Relaxed crystal structures

Cs2AgAlAs2 (P42/m), relaxed in r2SCAN+rVV10:
{"group": "P4_2/m", "cell": {"a": 7.623, "c": 6.634}, "sites": [["Al", "2e", 0, 0, 0.25], ["Ag", "2d", 0.5, 0, 0], ["As", "4j", 0.2031, 0.142, 0], ["Cs", "4j", 0.2298, 0.6262, 0]]}

Cs3AgAu2As2 (C2/m), relaxed in r2SCAN+rVV10:
{"group": "C2/m", "cell": {"a": 10.999, "b": 6.574, "c": 7.936, "beta": 116}, "sites": [["Ag", "2b", 0, 0.5, 0], ["Au", "4e", 0.25, 0.25, 0], ["As", "4i", 0.2533, 0, 0.765], ["Cs", "4i", 0.0905, 0, 0.2642], ["Cs", "2d", 0.5, 0, 0.5]]}

Cs2Ag2ZnAs2 (C2/m), relaxed in r2SCAN+rVV10:
{"group": "C2/m", "cell": {"a": 10.08, "b": 6.443, "c": 8.728, "beta": 114.76}, "sites": [["Zn", "2b", 0, 0.5, 0], ["Ag", "4e", 0.25, 0.25, 0], ["As", "4i", 0.2653, 0, 0.7846], ["Cs", "4i", 0.1224, 0, 0.3184]]}

Cs2Ag2CdAs2 (C2/m), relaxed in r2SCAN+rVV10:
{"group": "C2/m", "cell": {"a": 10.398, "b": 6.448, "c": 8.747, "beta": 113.61}, "sites": [["Cd", "2b", 0, 0.5, 0], ["Ag", "4e", 0.25, 0.25, 0], ["As", "4i", 0.2519, 0, 0.7784], ["Cs", "4i", 0.1232, 0, 0.3192]]}

CsCdAs (P-6m2), no spin, relaxed in r2SCAN+rVV10:
{"group": "P-6m2", "cell": {"a": 4.545, "c": 5.743}, "sites": [["Cs", "1a", 0, 0, 0], ["Cd", "1d", "1/3", "2/3", 0.5], ["As", "1f", "2/3", "1/3", 0.5]]}

Cs2Ag2BeAs2 (C2/m), relaxed in r2SCAN:
{"group": "C2/m", "cell": {"a": 9.819, "b": 6.549, "c": 8.707, "beta": 114.77}, "sites": [["Be", "2b", 0, 0.5, 0], ["Ag", "4e", 0.25, 0.25, 0], ["As", "4i", 0.2853, 0, 0.7977], ["Cs", "4i", 0.1204, 0, 0.3184]]}

Cs2Ag2HgAs2 (C2/m), relaxed in r2SCAN:
{"group": "C2/m", "cell": {"a": 11.112, "b": 6.392, "c": 8.814, "beta": 116.08}, "sites": [["Hg", "2b", 0, 0.5, 0], ["Ag", "4e", 0.25, 0.25, 0], ["As", "4i", 0.258, 0, 0.7819], ["Cs", "4i", 0.1056, 0, 0.3087]]}

Cs2Ag2HgAs2 (C2/m), no spin, relaxed in r2SCAN+rVV10:
{"group": "C2/m", "cell": {"a": 10.944, "b": 6.276, "c": 8.771, "beta": 116.09}, "sites": [["Hg", "2b", 0, 0.5, 0], ["Ag", "4e", 0.25, 0.25, 0], ["As", "4i", 0.2558, 0, 0.7774], ["Cs", "4i", 0.1063, 0, 0.3103]]}

Cs2Ag2HgAs2 (C2/m), relaxed in r2SCAN+rVV10:
{"group": "C2/m", "cell": {"a": 10.944, "b": 6.279, "c": 8.775, "beta": 116.17}, "sites": [["Hg", "2b", 0, 0.5, 0], ["Ag", "4e", 0.25, 0.25, 0], ["As", "4i", 0.2554, 0, 0.7774], ["Cs", "4i", 0.1067, 0, 0.3102]]}

Cs2Ag2HgZnAs2 (C2/m), relaxed in r2SCAN+rVV10:
{"group": "C2/m", "cell": {"a": 10.611, "b": 6.366, "c": 8.466, "beta": 115.62}, "sites": [["Zn", "2b", 0, 0.5, 0], ["Ag", "4e", 0.25, 0.25, 0], ["As", "4i", 0.2724, 0, 0.7822], ["Cs", "4i", 0.0995, 0, 0.3081], ["Hg", "2d", 0.5, 0, 0.5]]}

Cs5Ag5ZnAs4 (P2/m), relaxed in r2SCAN:
{"group": "P2/m", "cell": {"a": 10.891, "b": 6.441, "c": 8.557, "beta": 116.63}, "sites": [["Zn", "1b", 0, 0.5, 0], ["Ag", "1d", 0.5, 0, 0], ["Ag", "4o", 0.2366, 0.248, 0.9843], ["As", "2m", 0.2503, 0, 0.766], ["As", "2n", 0.7727, 0.5, 0.7896], ["Cs", "2m", 0.125, 0, 0.2974], ["Cs", "2n", 0.5799, 0.5, 0.2892], ["Cs", "1f", 0, 0.5, 0.5]]}

Cs5Ag5ZnAs4 (P2/m), relaxed in r2SCAN+rVV10:
{"group": "P2/m", "cell": {"a": 10.699, "b": 6.365, "c": 8.47, "beta": 116.24}, "sites": [["Zn", "1b", 0, 0.5, 0], ["Ag", "1d", 0.5, 0, 0], ["Ag", "4o", 0.2372, 0.2488, 0.9856], ["As", "2m", 0.2489, 0, 0.7629], ["As", "2n", 0.7716, 0.5, 0.7841], ["Cs", "2m", 0.1241, 0, 0.2979], ["Cs", "2n", 0.5815, 0.5, 0.2899], ["Cs", "1f", 0, 0.5, 0.5]]}

Cs5Ag5ZnAs4 (P2/m), relaxed in r2SCAN+rVV10:
{"group": "P2/m", "cell": {"a": 10.755, "b": 6.436, "c": 8.299, "beta": 115.38}, "sites": [["Zn", "1b", 0, 0.5, 0], ["Ag", "1d", 0.5, 0, 0], ["Ag", "4o", 0.2503, 0.246, 0.9991], ["As", "2m", 0.259, 0, 0.7669], ["As", "2n", 0.7701, 0.5, 0.78], ["Cs", "2m", 0.0856, 0, 0.2961], ["Cs", "2n", 0.6124, 0.5, 0.2873], ["Cs", "1g", 0.5, 0, 0.5]]}

Cs5Ag5ZnAs4 (P21/m), relaxed in r2SCAN+rVV10:
{"group": "P2_1/m", "cell": {"a": 21.224, "b": 6.393, "c": 10.319, "beta": 132.5}, "sites": [["Zn", "2e", 0.8758, 0.75, -0.0182], ["Ag", "2a", 0, 0, 0], ["Ag", "2b", 0.5, 0, 0], ["Ag", "4f", 0.7484, 0.0066, 0.9637], ["Ag", "2e", 0.6287, 0.25, -0.013], ["As", "2e", 0.8652, 0.75, 0.1901], ["As", "2e", 0.8838, 0.75, 0.767], ["As", "2e", 0.6274, 0.25, 0.7366], ["As", "2e", 0.6202, 0.25, 0.2193], ["Cs", "2e", 0.9747, 0.25, 0.3176], ["Cs", "2e", 0.7863, 0.25, 0.6825], ["Cs", "2e", 0.7305, 0.75, 0.2795], ["Cs", "2e", 0.5386, 0.75, 0.7368], ["Cs", "2e", 0.6166, 0.75, 0.4742]]}
